Relaxed structures from a DFT study of MoO2Cl2 adsorbed on bare α-MoO3(010)

They can include metastable forms and reference structures, such as a clean host or a free molecule. Learned potentials proposed many of the starting structures, and made any amorphous part.

A slab (Cl2Mo19O56), relaxed in r2SCAN+rVV10 with the first 27 atoms held:
77
Lattice="11.0355 0 0 0 11.7096 0 0 0 27" pbc="T T F"
O 2.753 3.767 5
O 6.432 3.767 5
O 10.111 3.767 5
O 2.753 7.671 5
O 6.432 7.671 5
O 10.111 7.671 5
O 2.753 11.574 5
O 6.432 11.574 5
O 10.111 11.574 5
Mo 2.754 3.602 6.657
Mo 6.432 3.602 6.657
Mo 10.111 3.602 6.657
Mo 2.754 7.505 6.657
Mo 6.432 7.505 6.657
Mo 10.111 7.505 6.657
Mo 2.754 11.409 6.657
Mo 6.432 11.409 6.657
Mo 10.111 11.409 6.657
O 2.754 1.868 6.876
O 6.432 1.868 6.876
O 10.111 1.868 6.876
O 2.754 5.771 6.876
O 6.432 5.771 6.876
O 10.111 5.771 6.876
O 2.754 9.674 6.876
O 6.432 9.674 6.876
O 10.111 9.674 6.876
O 0.915 3.901 7.19
O 4.593 3.9 7.192
O 8.271 3.901 7.187
O 0.912 7.805 7.196
O 4.593 7.803 7.186
O 8.274 7.808 7.201
O 0.911 11.702 7.194
O 4.595 11.706 7.189
O 8.274 11.701 7.208
O 2.754 3.893 9.029
O 6.429 3.895 9.023
O 10.111 3.893 9.019
O 2.757 7.803 9.019
O 6.428 7.799 9.011
O 2.758 11.706 9.023
O 6.434 11.706 9.024
O 10.111 7.809 9.05
O 10.107 11.698 9.063
O 0.91 2.021 9.318
O 4.595 2.024 9.343
O 8.272 2.028 9.29
O 0.914 5.925 9.338
O 4.591 5.929 9.341
O 8.272 5.922 9.313
O 4.596 9.836 9.339
O 0.925 9.838 9.378
O 8.252 9.834 9.411
Mo 8.272 4.193 9.549
Mo 0.924 0.291 9.58
Mo 4.594 0.29 9.567
Mo 8.269 0.304 9.555
Mo 0.913 4.191 9.56
Mo 4.592 4.195 9.565
Mo 0.919 8.099 9.579
Mo 4.594 8.1 9.561
Mo 8.265 8.09 9.569
O 4.593 0.127 11.225
O 0.989 0.182 11.239
O 8.235 0.218 11.229
O 0.907 4.02 11.217
O 4.596 4.031 11.223
O 8.274 4.024 11.207
O 8.213 7.836 11.214
O 0.977 7.896 11.228
O 4.6 7.937 11.219
O 10.009 9.923 11.903
Cl 7.041 10.024 13.328
Mo 9.261 10.437 13.326
Cl 9.862 0.836 13.836
O 9.896 9.476 14.537

A slab (Cl2Mo19O56), relaxed in r2SCAN+rVV10 with the first 27 atoms held:
77
Lattice="11.0355 0 0 0 11.7096 0 0 0 27" pbc="T T F"
O 2.753 3.767 5
O 6.432 3.767 5
O 10.111 3.767 5
O 2.753 7.671 5
O 6.432 7.671 5
O 10.111 7.671 5
O 2.753 11.574 5
O 6.432 11.574 5
O 10.111 11.574 5
Mo 2.754 3.602 6.657
Mo 6.432 3.602 6.657
Mo 10.111 3.602 6.657
Mo 2.754 7.505 6.657
Mo 6.432 7.505 6.657
Mo 10.111 7.505 6.657
Mo 2.754 11.409 6.657
Mo 6.432 11.409 6.657
Mo 10.111 11.409 6.657
O 2.754 1.868 6.876
O 6.432 1.868 6.876
O 10.111 1.868 6.876
O 2.754 5.771 6.876
O 6.432 5.771 6.876
O 10.111 5.771 6.876
O 2.754 9.674 6.876
O 6.432 9.674 6.876
O 10.111 9.674 6.876
O 0.916 0.004 7.208
O 4.59 -0.001 7.196
O 0.917 3.893 7.198
O 4.591 3.896 7.195
O 8.272 3.9 7.192
O 0.914 7.806 7.186
O 4.594 7.804 7.19
O 8.271 7.803 7.192
O 8.273 11.707 7.186
O 2.752 0.003 9.044
O 6.435 3.897 9.028
O 10.112 3.9 9.023
O 2.755 7.799 9.022
O 6.433 7.799 9.029
O 10.108 7.8 9.025
O 6.435 11.706 9.015
O 10.109 11.701 9.013
O 2.75 3.892 9.066
O 8.275 2.025 9.339
O 0.917 5.943 9.288
O 4.589 5.929 9.326
O 8.272 5.931 9.346
O 0.915 9.826 9.309
O 4.591 9.83 9.329
O 8.271 9.834 9.337
O 0.897 2.021 9.412
O 4.603 2.028 9.377
Mo 0.908 0.283 9.555
Mo 4.6 0.29 9.573
Mo 8.27 0.291 9.56
Mo 0.911 4.218 9.57
Mo 4.598 4.198 9.585
Mo 8.272 4.195 9.566
Mo 0.915 8.096 9.552
Mo 4.592 8.097 9.561
Mo 8.271 8.099 9.565
O 0.874 0.032 11.213
O 4.663 0.085 11.223
O 8.271 0.126 11.218
O 8.277 4.026 11.223
O 0.86 4.144 11.232
O 4.654 4.083 11.243
O 0.917 7.94 11.212
O 4.587 7.938 11.219
O 8.274 7.941 11.223
O 2.645 2.045 11.898
Mo 1.899 1.551 13.329
Cl 10.711 1.938 13.318
Cl 2.503 11.161 13.861
O 2.528 2.534 14.526

A slab (Cl2Mo19O56), relaxed in r2SCAN+rVV10 with the first 27 atoms held:
77
Lattice="11.0355 0 0 0 11.7096 0 0 0 27" pbc="T T F"
O 2.753 3.767 5
O 6.432 3.767 5
O 10.111 3.767 5
O 2.753 7.671 5
O 6.432 7.671 5
O 10.111 7.671 5
O 2.753 11.574 5
O 6.432 11.574 5
O 10.111 11.574 5
Mo 2.754 3.602 6.657
Mo 6.432 3.602 6.657
Mo 10.111 3.602 6.657
Mo 2.754 7.505 6.657
Mo 6.432 7.505 6.657
Mo 10.111 7.505 6.657
Mo 2.754 11.409 6.657
Mo 6.432 11.409 6.657
Mo 10.111 11.409 6.657
O 2.754 1.868 6.876
O 6.432 1.868 6.876
O 10.111 1.868 6.876
O 2.754 5.771 6.876
O 6.432 5.771 6.876
O 10.111 5.771 6.876
O 2.754 9.674 6.876
O 6.432 9.674 6.876
O 10.111 9.674 6.876
O 0.913 0.002 7.201
O 0.913 3.894 7.208
O 4.591 3.899 7.19
O 8.275 3.895 7.194
O 0.915 7.804 7.188
O 4.593 7.803 7.192
O 8.271 7.804 7.19
O 4.593 11.707 7.187
O 8.274 11.708 7.196
O 10.111 0.003 9.049
O 2.752 3.899 9.025
O 6.429 3.899 9.024
O 2.757 7.798 9.023
O 6.432 7.796 9.029
O 10.11 7.797 9.019
O 2.759 11.703 9.012
O 6.429 11.707 9.02
O 10.115 3.892 9.06
O 4.59 2.03 9.34
O 0.915 5.932 9.29
O 4.591 5.927 9.342
O 8.277 5.924 9.318
O 0.914 9.826 9.311
O 4.595 9.833 9.341
O 8.273 9.829 9.337
O 0.934 2.027 9.413
O 8.261 2.032 9.377
Mo 0.914 8.097 9.548
Mo 0.921 0.283 9.569
Mo 4.593 0.293 9.561
Mo 8.267 0.293 9.578
Mo 0.916 4.207 9.555
Mo 4.593 4.193 9.568
Mo 8.263 4.194 9.58
Mo 4.594 8.098 9.564
Mo 8.273 8.095 9.559
O 0.97 0.027 11.214
O 4.587 0.13 11.219
O 8.212 0.091 11.228
O 4.594 4.032 11.226
O 0.946 4.12 11.229
O 8.203 4.084 11.239
O 0.912 7.93 11.207
O 4.59 7.934 11.222
O 8.279 7.924 11.217
O 10.219 2.116 11.914
Cl 2.173 2.218 13.301
Mo 10.988 2.626 13.327
Cl 10.39 4.731 13.856
O 10.372 1.661 14.544
